Relaxed structures: F-43m NiMnSb(100) on Fdd2 Sr3As4(110)

4 cells of NiMnSb(100) on 1 of Sr3As4(110), with [001] along [001]; the film is strained by +2.0% and −0.9% in the plane and −0.6% along its normal. The learned potential PET-MAD placed the film on the substrate, for up to three pairs of terminations. DFT then relaxed up to 6 Å on each side of the interface, with the rest of the substrate held and the rest of the film rigid, and the same atoms of each slab alone.

The interface (32 As, 16 Mn, 16 Ni, 16 Sb and 24 Sr atoms), relaxed in r2SCAN+rVV10:
104
Lattice="5.9836 0 0 0 11.6323 0 0 0 48" pbc="T T F"
As 0.093 8.869 7.137
Sr 1.339 6.184 7.991
Sr 5.905 0.095 8.114
As 5.949 3.261 8.7
As 4.441 5.221 8.823
As 1.701 9.26 8.924
Sr 4.559 8.394 9.833
Sr 2.992 2.768 10.005
As 4.307 0.033 10.684
As 0.033 1.852 10.834
As 1.556 7.593 10.847
Sr 5.825 4.958 11.732
Sr 1.34 10.704 11.803
As 5.874 7.98 12.643
As 2.882 4.154 12.784
Sr 4.337 1.411 13.637
Sr 2.841 7.187 13.686
As 1.387 0.531 14.607
As 4.502 4.54 14.617
As 3.006 10.291 14.563
Sr 1.504 3.69 15.573
Sr 0.008 9.506 15.573
As 4.502 2.841 16.529
As 1.387 6.849 16.538
As 3.006 8.722 16.582
Sr 2.841 0.194 17.459
Sr 4.337 5.969 17.508
As 2.882 3.227 18.361
As 5.874 11.033 18.502
Sr 5.833 2.433 19.404
Sr 1.345 8.29 19.355
As 0.014 5.538 20.281
As 4.378 7.41 20.326
As 1.51 11.419 20.335
Sr 3 4.753 21.291
Sr 4.495 10.569 21.291
As 1.51 9.72 22.247
As 4.378 2.096 22.256
As 0.014 3.969 22.301
Sr 1.345 1.216 23.227
Sr 5.833 7.073 23.177
As 2.768 6.239 24.089
As 5.874 10.106 24.08
Sr 2.952 9.314 24.904
Sr 4.277 3.415 25.087
As 3.102 0.633 25.897
As 4.264 6.576 25.986
As 1.343 2.399 26.229
Sr 1.273 5.504 26.817
Sr 0.207 11.313 27.167
As 4.615 4.91 28.49
Sr 3.221 2.098 28.68
Sr 3.717 7.82 28.817
As 0.53 8.916 29.492
As 2.374 5.021 29.593
As 2.417 10.795 29.588
Ni 1.414 6.97 30.593
Ni 4.431 9.942 30.606
Ni 4.309 4.117 30.728
Ni 1.433 0.93 30.786
Mn 5.896 8.408 32.014
Sb 2.862 2.533 32.096
Mn 5.873 2.568 32.062
Mn 2.847 5.513 32.127
Sb 5.906 5.491 32.059
Sb 2.941 8.383 32.11
Mn 2.937 11.248 32.141
Sb 5.838 11.302 32.156
Ni 4.364 1.127 33.609
Ni 1.385 4.017 33.566
Ni 4.415 6.919 33.56
Ni 1.402 9.819 33.583
Mn 2.878 2.575 35.022
Sb 5.88 2.566 35.033
Sb 2.899 5.476 35.028
Mn 5.894 5.466 35.007
Mn 2.902 8.373 35.02
Sb 5.889 8.377 35.018
Sb 2.883 11.282 35.042
Mn 5.881 11.288 35.028
Ni 1.397 1.11 36.493
Ni 4.388 4.018 36.493
Ni 1.397 6.926 36.493
Ni 4.388 9.834 36.493
Sb 2.893 2.564 37.95
Mn 5.885 2.564 37.95
Mn 2.893 5.472 37.95
Sb 5.885 5.472 37.95
Sb 2.893 8.38 37.95
Mn 5.885 8.38 37.95
Mn 2.893 11.288 37.95
Sb 5.885 11.288 37.95
Ni 4.388 1.11 39.408
Ni 1.397 4.018 39.408
Ni 4.388 6.926 39.408
Ni 1.397 9.834 39.408
Mn 2.893 2.564 40.865
Sb 5.885 2.564 40.865
Sb 2.893 5.472 40.865
Mn 5.885 5.472 40.865
Mn 2.893 8.38 40.865
Sb 5.885 8.38 40.865
Sb 2.893 11.288 40.865
Mn 5.885 11.288 40.865

The slab of Fdd2 Sr3As4(110) alone (32 As and 24 Sr atoms), relaxed in r2SCAN+rVV10:
56
Lattice="5.9836 0 0 0 11.6323 0 0 0 35.84" pbc="T T F"
As 0.093 8.869 6.635
Sr 1.339 6.184 7.489
Sr 5.905 0.095 7.611
As 5.949 3.261 8.198
As 4.441 5.221 8.321
As 1.701 9.26 8.421
Sr 4.559 8.394 9.33
Sr 2.992 2.768 9.503
As 4.307 0.033 10.182
As 0.033 1.852 10.332
As 1.556 7.593 10.344
Sr 5.825 4.958 11.229
Sr 1.34 10.704 11.3
As 5.874 7.98 12.141
As 2.882 4.154 12.281
Sr 4.337 1.411 13.134
Sr 2.841 7.187 13.184
As 1.387 0.531 14.105
As 4.502 4.54 14.114
As 3.006 10.291 14.06
Sr 1.504 3.69 15.07
Sr 0.008 9.506 15.07
As 4.502 2.841 16.026
As 1.387 6.849 16.035
As 3.006 8.722 16.08
Sr 2.841 0.194 16.957
Sr 4.337 5.969 17.006
As 2.882 3.227 17.859
As 5.874 11.033 18
Sr 5.833 2.433 18.902
Sr 1.345 8.29 18.853
As 0.014 5.538 19.779
As 4.378 7.41 19.823
As 1.51 11.419 19.832
Sr 3 4.753 20.788
Sr 4.495 10.569 20.788
As 1.51 9.72 21.744
As 4.378 2.096 21.754
As 0.014 3.969 21.798
Sr 1.345 1.216 22.724
Sr 5.833 7.073 22.675
As 2.861 6.301 23.648
As 5.874 10.106 23.577
Sr 4.329 3.572 24.561
Sr 2.836 9.29 24.636
As 3.025 0.775 25.529
As 4.519 6.636 25.494
As 1.32 2.594 25.663
Sr 0.006 11.493 26.37
Sr 1.566 5.876 26.498
As 4.683 5.01 27.47
As 1.452 9.027 27.55
As 2.938 10.999 27.662
Sr 2.885 2.551 28.253
Sr 4.322 8.065 28.37
As 3.046 5.391 29.206

The strained slab of F-43m NiMnSb(100) alone (16 Mn, 16 Ni and 16 Sb atoms), relaxed in r2SCAN+rVV10:
48
Lattice="5.9836 0 0 0 11.6323 0 0 0 24" pbc="T T F"
Ni 1.386 1.108 7.039
Ni 4.378 4.017 7.039
Ni 1.386 6.925 7.039
Ni 4.378 9.833 7.039
Sb 2.882 2.563 8.285
Sb 5.874 5.471 8.285
Sb 2.882 8.379 8.285
Sb 5.874 11.287 8.285
Mn 5.875 2.563 8.378
Mn 2.883 5.471 8.378
Mn 5.875 8.38 8.378
Mn 2.883 11.288 8.378
Ni 4.38 1.11 9.805
Ni 1.388 4.018 9.805
Ni 4.38 6.926 9.805
Ni 1.388 9.834 9.805
Mn 2.886 2.566 11.224
Mn 5.878 5.474 11.224
Mn 2.886 8.382 11.224
Mn 5.878 11.29 11.224
Sb 5.877 2.564 11.281
Sb 2.885 5.472 11.281
Sb 5.877 8.38 11.281
Sb 2.885 11.289 11.281
Ni 1.392 1.112 12.729
Ni 4.383 4.02 12.729
Ni 1.392 6.928 12.729
Ni 4.383 9.836 12.729
Sb 2.888 2.566 14.186
Mn 5.88 2.566 14.186
Mn 2.888 5.474 14.186
Sb 5.88 5.474 14.186
Sb 2.888 8.382 14.186
Mn 5.88 8.382 14.186
Mn 2.888 11.29 14.186
Sb 5.88 11.29 14.186
Ni 4.383 1.112 15.644
Ni 1.392 4.02 15.644
Ni 4.383 6.928 15.644
Ni 1.392 9.836 15.644
Mn 2.888 2.566 17.101
Sb 5.88 2.566 17.101
Sb 2.888 5.474 17.101
Mn 5.88 5.474 17.101
Mn 2.888 8.382 17.101
Sb 5.88 8.382 17.101
Sb 2.888 11.29 17.101
Mn 5.88 11.29 17.101

The interface (32 As, 16 Mn, 16 Ni, 16 Sb and 24 Sr atoms), relaxed in r2SCAN+rVV10:
104
Lattice="5.9836 0 0 0 11.6323 0 0 0 48" pbc="T T F"
As 0.093 8.869 6.646
Sr 1.339 6.184 7.499
Sr 5.905 0.095 7.622
As 5.949 3.261 8.208
As 4.441 5.221 8.332
As 1.701 9.26 8.432
Sr 4.559 8.394 9.341
Sr 2.992 2.768 9.514
As 4.307 0.033 10.192
As 0.033 1.852 10.342
As 1.556 7.593 10.355
Sr 5.825 4.958 11.24
Sr 1.34 10.704 11.311
As 5.874 7.98 12.151
As 2.882 4.154 12.292
Sr 4.337 1.411 13.145
Sr 2.841 7.187 13.194
As 1.387 0.531 14.116
As 4.502 4.54 14.125
As 3.006 10.291 14.071
Sr 1.504 3.69 15.081
Sr 0.008 9.506 15.081
As 4.502 2.841 16.037
As 1.387 6.849 16.046
As 3.006 8.722 16.091
Sr 2.841 0.194 16.968
Sr 4.337 5.969 17.017
As 2.882 3.227 17.87
As 5.874 11.033 18.01
Sr 5.833 2.433 18.912
Sr 1.345 8.29 18.863
As 0.014 5.538 19.789
As 4.378 7.41 19.834
As 1.51 11.419 19.843
Sr 3 4.753 20.799
Sr 4.495 10.569 20.799
As 4.378 2.096 21.764
As 0.014 3.969 21.809
As 1.51 9.72 21.755
Sr 1.345 1.216 22.735
Sr 5.833 7.073 22.686
As 2.872 6.341 23.611
As 5.874 10.106 23.588
Sr 4.293 3.534 24.558
Sr 2.826 9.345 24.672
As 4.496 6.682 25.449
As 2.993 0.769 25.556
As 1.3 2.616 25.616
Sr 1.499 5.861 26.355
Sr 0.018 11.567 26.55
As 4.654 5.006 27.333
As 3.059 11.009 27.693
As 1.472 9.127 27.95
Sr 2.707 2.498 28.336
Sr 4.459 8.127 28.251
As 2.885 5.573 28.962
Mn 0.976 9.206 30.845
Sb 0.884 0.566 31.004
Mn 3.959 0.44 31.179
Sb 0.825 6.28 31.187
Mn 3.87 6.251 31.177
Sb 3.909 9.226 31.218
Sb 3.918 3.339 31.255
Mn 0.799 3.453 31.281
Ni 5.385 7.767 32.635
Ni 2.337 10.693 32.55
Ni 5.409 1.881 32.704
Ni 2.382 4.827 32.684
Mn 0.902 0.455 34.055
Sb 3.86 0.459 34.105
Sb 0.894 3.381 34.149
Mn 3.893 3.368 34.105
Mn 0.885 6.303 34.08
Sb 3.886 6.307 34.094
Sb 0.887 9.212 34.053
Mn 3.86 9.219 34.066
Ni 2.386 1.919 35.573
Ni 5.369 4.846 35.569
Ni 2.379 7.759 35.557
Ni 5.379 10.652 35.555
Sb 0.887 0.477 37.026
Mn 3.879 0.477 37.026
Mn 0.887 3.386 37.026
Sb 3.879 3.386 37.026
Sb 0.887 6.294 37.026
Mn 3.879 6.294 37.026
Mn 0.887 9.202 37.026
Sb 3.879 9.202 37.026
Ni 5.375 1.931 38.484
Ni 2.383 4.84 38.484
Ni 5.375 7.748 38.484
Ni 2.383 10.656 38.484
Mn 0.887 0.477 39.941
Sb 3.879 0.477 39.941
Sb 0.887 3.386 39.941
Mn 3.879 3.386 39.941
Mn 0.887 6.294 39.941
Sb 3.879 6.294 39.941
Sb 0.887 9.202 39.941
Mn 3.879 9.202 39.941
Ni 2.383 1.931 41.398
Ni 5.375 4.84 41.398
Ni 2.383 7.748 41.398
Ni 5.375 10.656 41.398

The strained slab of F-43m NiMnSb(100) alone (16 Mn, 16 Ni and 16 Sb atoms), relaxed in r2SCAN+rVV10:
48
Lattice="5.9836 0 0 0 11.6323 0 0 0 24" pbc="T T F"
Sb 0.884 0.462 6.836
Sb 3.876 3.37 6.836
Sb 0.884 6.279 6.836
Sb 3.876 9.187 6.836
Mn 3.876 0.462 6.922
Mn 0.884 3.37 6.922
Mn 3.876 6.279 6.922
Mn 0.884 9.187 6.922
Ni 5.372 1.917 8.357
Ni 2.381 4.825 8.357
Ni 5.372 7.733 8.357
Ni 2.381 10.641 8.357
Mn 0.885 0.463 9.759
Sb 3.876 0.462 9.827
Sb 0.885 3.371 9.827
Mn 3.876 3.371 9.759
Mn 0.885 6.279 9.759
Sb 3.876 6.279 9.827
Sb 0.885 9.187 9.827
Mn 3.876 9.187 9.759
Ni 2.381 1.917 11.274
Ni 5.372 4.825 11.274
Ni 2.381 7.733 11.274
Ni 5.372 10.641 11.274
Sb 0.885 0.463 12.729
Mn 3.877 0.463 12.729
Mn 0.885 3.371 12.729
Sb 3.877 3.371 12.729
Sb 0.885 6.279 12.729
Mn 3.877 6.279 12.729
Mn 0.885 9.187 12.729
Sb 3.877 9.187 12.729
Ni 5.373 1.917 14.186
Ni 2.381 4.825 14.186
Ni 5.373 7.733 14.186
Ni 2.381 10.641 14.186
Mn 0.885 0.463 15.644
Sb 3.877 0.463 15.644
Sb 0.885 3.371 15.644
Mn 3.877 3.371 15.644
Mn 0.885 6.279 15.644
Sb 3.877 6.279 15.644
Sb 0.885 9.187 15.644
Mn 3.877 9.187 15.644
Ni 2.381 1.917 17.101
Ni 5.373 4.825 17.101
Ni 2.381 7.733 17.101
Ni 5.373 10.641 17.101
